Relaxed structures from a DFT study of these cases:
- interstitial H in ZrN (Fm-3m)
- a neutral N vacancy in ZrN (Fm-3m)
- H trapped at a vacancy of N in ZrN (Fm-3m)
- a neutral Zr vacancy in ZrN (Fm-3m)
- H trapped at a vacancy of Zr in ZrN (Fm-3m)
- H migration by the interstitial mechanism in ZrN (Fm-3m)

They can include metastable forms, forms that only their symmetry keeps from distorting, and reference structures, such as a clean host or a free molecule. Many lattices were held, and may come from another functional. Learned potentials proposed many of the starting structures, and made any amorphous part.

A supercell (1 H, 64 N and 64 Zr atoms), relaxed in r2SCAN:
129
Lattice="0 9.1772 9.1772 9.1772 0 9.1772 9.1772 9.1772 0" pbc="T T T"
N 2.209 2.209 2.209
N 4.668 4.668 2.219
Zr 4.571 2.311 2.311
Zr 2.311 4.571 2.311
N 6.885 6.885 2.292
N 9.175 9.176 2.293
H 3.436 3.436 3.435
Zr 2.311 2.311 4.572
Zr 4.572 4.572 4.573
N 6.867 4.586 4.586
Zr 9.181 4.59 4.591
N 4.586 6.867 4.586
Zr 6.883 6.883 4.592
N 9.176 6.884 4.588
Zr 11.469 6.878 4.59
Zr 4.59 9.181 4.59
N 6.884 9.176 4.588
Zr 9.176 9.176 4.588
N 11.473 9.191 4.589
N 9.19 11.473 4.589
N 4.667 2.219 4.668
N 2.219 4.668 4.668
N 6.885 2.292 6.886
N 4.586 4.586 6.868
Zr 6.883 4.593 6.883
N 9.176 4.588 6.884
N 2.292 6.885 6.886
Zr 4.592 6.883 6.883
N 6.884 6.884 6.885
Zr 9.174 6.885 6.885
N 11.473 6.882 6.882
N 4.588 9.176 6.885
Zr 6.884 9.174 6.885
N 9.177 9.178 6.882
Zr 11.47 9.176 6.884
N 13.767 9.175 6.885
N 6.881 11.473 6.882
Zr 9.176 11.47 6.884
N 11.473 11.473 6.868
Zr 13.768 11.466 6.9
N 9.175 13.767 6.885
Zr 11.466 13.769 6.9
N 9.175 2.293 9.176
Zr 4.59 4.59 9.181
N 6.884 4.588 9.177
Zr 9.176 4.588 9.177
N 11.473 4.588 9.191
N 4.588 6.884 9.177
Zr 6.885 6.885 9.174
N 9.177 6.882 9.178
Zr 11.47 6.884 9.177
N 13.767 6.885 9.175
N 2.292 9.176 9.176
Zr 4.587 9.176 9.177
N 6.881 9.178 9.178
Zr 9.176 9.176 9.176
N 11.472 9.177 9.177
Zr 13.768 9.179 9.179
N 16.057 9.179 9.179
N 4.588 11.473 9.191
Zr 6.883 11.47 9.177
N 9.177 11.472 9.177
Zr 11.47 11.47 9.18
N 13.763 11.475 9.182
Zr 16.057 11.471 9.181
N 6.884 13.767 9.176
Zr 9.179 13.768 9.179
N 11.474 13.763 9.182
N 9.178 16.058 9.179
Zr 11.471 16.057 9.181
N 9.191 4.588 11.473
N 6.881 6.882 11.473
Zr 9.176 6.884 11.47
N 11.473 6.868 11.474
Zr 13.768 6.9 11.466
N 4.588 9.191 11.473
Zr 6.883 9.176 11.47
N 9.177 9.177 11.472
Zr 11.47 9.18 11.471
N 13.763 9.181 11.474
Zr 16.057 9.181 11.472
N 6.868 11.473 11.473
Zr 9.18 11.47 11.471
N 11.476 11.477 11.476
Zr 13.772 11.465 11.465
N 16.057 11.474 11.474
Zr 18.337 11.47 11.47
Zr 6.899 13.769 11.467
N 9.181 13.763 11.474
Zr 11.465 13.773 11.465
N 13.76 13.761 11.477
Zr 16.055 13.767 11.47
Zr 9.181 16.057 11.472
N 11.473 16.057 11.474
Zr 13.766 16.055 11.47
Zr 11.469 18.338 11.47
N 9.175 6.885 13.767
Zr 11.466 6.9 13.769
N 6.884 9.175 13.767
Zr 9.179 9.179 13.768
N 11.474 9.181 13.764
Zr 6.899 11.467 13.769
N 9.181 11.474 13.764
Zr 11.465 11.465 13.773
N 13.761 11.477 13.761
Zr 16.055 11.47 13.767
N 11.477 13.761 13.761
Zr 13.772 13.772 13.772
N 16.057 13.763 13.763
Zr 18.34 13.769 13.769
N 13.763 16.057 13.763
Zr 16.059 16.059 13.767
Zr 13.769 18.34 13.769
N 9.178 9.179 16.058
Zr 11.471 9.181 16.057
Zr 9.18 11.471 16.057
N 11.473 11.474 16.057
Zr 13.766 11.47 16.055
Zr 11.469 13.766 16.055
N 13.763 13.764 16.057
Zr 16.059 13.767 16.059
Zr 13.766 16.059 16.059
N 16.059 16.059 16.06
Zr 18.349 16.066 16.066
Zr 16.065 18.349 16.066
Zr 11.469 11.47 18.338
Zr 13.769 13.769 18.34
Zr 16.065 16.066 18.349
Zr 18.349 18.35 18.35

A supercell (1 H, 63 N and 64 Zr atoms), relaxed in r2SCAN:
128
Lattice="0 9.1772 9.1772 9.1772 0 9.1772 9.1772 9.1772 0" pbc="T T T"
Zr 0.006 0.006 0.006
Zr 4.587 4.587 0.001
Zr 6.882 6.882 -0.001
H 2.291 2.294 2.295
N 4.601 4.6 2.294
Zr 6.871 4.583 2.29
Zr 4.583 6.871 2.29
N 6.882 6.883 2.294
Zr 9.182 6.894 2.298
Zr 6.894 9.183 2.298
N 9.165 9.165 2.294
Zr 4.587 0.001 4.588
N 4.601 2.294 4.601
Zr 6.871 2.29 4.583
Zr 0.001 4.587 4.588
N 2.294 4.601 4.601
Zr 4.582 4.582 4.583
N 6.881 4.585 4.586
Zr 9.178 4.591 4.591
Zr 2.29 6.871 4.583
N 4.585 6.881 4.586
Zr 6.883 6.884 4.589
N 9.175 6.883 4.587
Zr 11.469 6.89 4.583
Zr 4.59 9.178 4.591
N 6.883 9.176 4.587
Zr 9.178 9.178 4.587
N 11.471 9.165 4.6
Zr 6.89 11.469 4.583
N 9.165 11.471 4.6
Zr 11.473 11.474 4.608
Zr 6.882 -0.001 6.882
Zr 4.583 2.29 6.872
N 6.882 2.294 6.883
Zr 9.182 2.298 6.894
Zr 2.29 4.583 6.872
N 4.585 4.585 6.882
Zr 6.883 4.589 6.884
N 9.176 4.586 6.883
Zr 11.469 4.583 6.89
Zr -0.002 6.882 6.882
N 2.294 6.882 6.883
Zr 4.589 6.883 6.884
N 6.883 6.883 6.883
Zr 9.177 6.881 6.882
N 11.471 6.882 6.883
Zr 13.765 6.884 6.884
Zr 2.298 9.182 6.894
N 4.586 9.175 6.883
Zr 6.881 9.178 6.882
N 9.18 9.18 6.88
Zr 11.473 9.182 6.875
N 13.767 9.179 6.883
Zr 4.583 11.469 6.89
N 6.882 11.471 6.883
Zr 9.182 11.473 6.875
N 11.469 11.469 6.894
Zr 6.884 13.765 6.884
N 9.179 13.767 6.882
Zr 6.894 2.298 9.183
N 9.164 2.294 9.165
Zr 4.59 4.591 9.178
N 6.883 4.586 9.176
Zr 9.178 4.587 9.178
N 11.471 4.6 9.166
Zr 2.298 6.894 9.183
N 4.586 6.883 9.176
Zr 6.881 6.881 9.178
N 9.18 6.88 9.18
Zr 11.473 6.875 9.182
N 13.767 6.882 9.179
N 2.293 9.164 9.165
Zr 4.587 9.178 9.178
N 6.88 9.18 9.18
Zr 9.177 9.177 9.177
N 11.474 9.17 9.17
Zr 13.764 9.175 9.175
N 16.061 9.18 9.18
N 4.6 11.471 9.165
Zr 6.875 11.473 9.182
N 9.17 11.474 9.17
Zr 11.47 11.471 9.199
N 13.775 11.471 9.168
N 6.882 13.767 9.179
Zr 9.174 13.764 9.175
N 11.471 13.775 9.168
N 9.18 16.061 9.18
Zr 6.89 4.583 11.47
N 9.165 4.6 11.471
Zr 11.473 4.607 11.474
Zr 4.583 6.89 11.47
N 6.882 6.883 11.471
Zr 9.182 6.875 11.473
N 11.469 6.893 11.47
N 4.6 9.165 11.472
Zr 6.875 9.182 11.473
N 9.17 9.17 11.474
Zr 11.47 9.199 11.471
N 13.775 9.167 11.471
Zr 4.608 11.474 11.474
N 6.893 11.469 11.47
Zr 9.199 11.471 11.471
N 11.471 11.471 11.471
Zr 13.743 11.471 11.472
N 16.049 11.473 11.473
Zr 18.334 11.469 11.469
Zr 11.472 13.744 11.472
N 9.167 13.775 11.472
N 13.772 13.772 11.469
N 11.473 16.049 11.473
Zr 11.469 18.335 11.469
Zr 11.472 11.472 13.744
Zr 6.884 6.884 13.765
N 9.179 6.882 13.767
N 6.882 9.179 13.767
Zr 9.174 9.174 13.765
N 11.471 9.168 13.775
N 9.167 11.471 13.775
N 13.772 11.468 13.773
N 11.468 13.772 13.773
Zr 13.765 13.765 13.766
N 16.062 13.763 13.763
N 13.762 16.062 13.763
N 11.473 11.473 16.049
N 9.18 9.18 16.061
N 13.762 13.763 16.062
N 16.059 16.059 16.06
Zr 11.469 11.469 18.335

A supercell (1 H, 64 N and 63 Zr atoms), relaxed in r2SCAN:
128
Lattice="0 9.1772 9.1772 9.1772 0 9.1772 9.1772 9.1772 0" pbc="T T T"
Zr 9.174 6.932 2.246
Zr 11.416 9.177 2.245
N 2.287 2.289 2.29
N 4.588 4.585 2.292
N 6.885 6.883 2.292
Zr 6.917 9.177 2.345
N 9.168 9.178 2.369
N 4.588 2.292 4.585
Zr 0.003 4.588 4.589
N 2.291 4.589 4.589
Zr 4.585 4.588 4.588
N 6.886 4.589 4.589
N 4.587 6.885 4.592
Zr 6.89 6.882 4.59
N 9.178 6.887 4.576
Zr 11.463 6.885 4.586
Zr 4.586 9.176 4.588
N 6.89 9.177 4.596
Zr 9.182 9.178 4.643
N 11.465 9.177 4.567
Zr 13.764 9.178 4.591
Zr 6.887 11.473 4.59
N 9.178 11.467 4.576
Zr 11.465 11.467 4.585
Zr 9.174 2.246 6.932
N 6.885 2.292 6.883
N 4.587 4.592 6.885
Zr 6.89 4.59 6.882
N 9.178 4.575 6.887
Zr 11.463 4.586 6.886
N 2.284 6.886 6.887
Zr 4.584 6.895 6.896
N 6.883 6.882 6.882
Zr 9.182 6.886 6.886
N 11.478 6.881 6.881
Zr 13.771 6.885 6.886
N 4.57 9.179 6.89
Zr 6.884 9.175 6.872
N 9.186 9.176 6.909
Zr 11.49 9.178 6.876
N 13.789 9.176 6.892
Zr 4.584 11.458 6.893
N 6.881 11.472 6.883
Zr 9.182 11.468 6.885
N 11.477 11.474 6.88
Zr 13.77 11.469 6.888
Zr 6.89 13.767 6.878
N 9.178 13.78 6.887
Zr 11.465 13.767 6.888
Zr 11.416 2.244 9.177
Zr 6.917 2.344 9.178
N 9.168 2.368 9.179
N 6.89 4.596 9.177
Zr 9.182 4.643 9.178
N 11.465 4.567 9.177
Zr 13.763 4.591 9.178
N 4.57 6.89 9.179
Zr 6.883 6.872 9.175
N 9.186 6.909 9.176
Zr 11.49 6.876 9.179
N 13.789 6.892 9.176
N 2.381 9.179 9.18
Zr 4.643 9.177 9.177
N 6.913 9.175 9.176
Zr 9.189 9.179 9.179
N 11.482 9.177 9.177
Zr 13.725 9.173 9.174
N 16.105 9.176 9.177
H 17.143 9.174 9.175
N 9.188 11.446 9.176
N 4.569 11.464 9.177
Zr 6.884 11.484 9.179
Zr 11.488 11.476 9.178
N 13.788 11.463 9.177
Zr 9.178 13.711 9.177
N 6.889 13.758 9.177
N 11.466 13.785 9.177
Zr 13.763 13.765 9.176
Zr 6.914 16.006 9.176
N 9.165 15.986 9.176
Zr 11.415 16.111 9.177
N 9.187 9.176 11.446
Zr 18.351 11.425 11.425
Zr 6.887 4.589 11.473
N 9.178 4.575 11.468
Zr 11.465 4.585 11.468
Zr 4.583 6.893 11.458
N 6.881 6.883 11.473
Zr 9.182 6.884 11.469
N 11.477 6.879 11.475
Zr 13.77 6.888 11.469
N 4.569 9.176 11.464
Zr 6.884 9.178 11.484
Zr 11.488 9.177 11.477
N 13.788 9.176 11.463
Zr 4.582 11.46 11.46
N 6.88 11.472 11.473
Zr 9.183 11.468 11.468
N 11.478 11.473 11.473
Zr 13.771 11.466 11.466
N 16.064 11.468 11.468
Zr 6.89 13.763 11.475
N 9.177 13.78 11.467
Zr 11.465 13.768 11.467
N 13.764 13.77 11.469
N 11.464 16.065 11.468
Zr 9.178 9.176 13.711
Zr 6.889 6.878 13.767
N 9.178 6.887 13.78
Zr 11.465 6.888 13.767
N 6.889 9.176 13.758
N 11.466 9.177 13.786
Zr 6.89 11.475 13.763
N 9.177 11.467 13.78
Zr 11.465 11.466 13.768
N 13.764 11.468 13.771
Zr 9.181 13.765 13.765
N 11.468 13.765 13.766
Zr 13.762 13.766 13.766
N 16.063 13.765 13.765
N 13.764 16.063 13.759
Zr 6.915 9.176 16.006
N 9.165 9.176 15.987
Zr 11.415 9.177 16.111
N 11.464 11.467 16.066
N 13.764 13.759 16.063
N 16.062 16.062 16.063
Zr 18.35 16.108 16.108
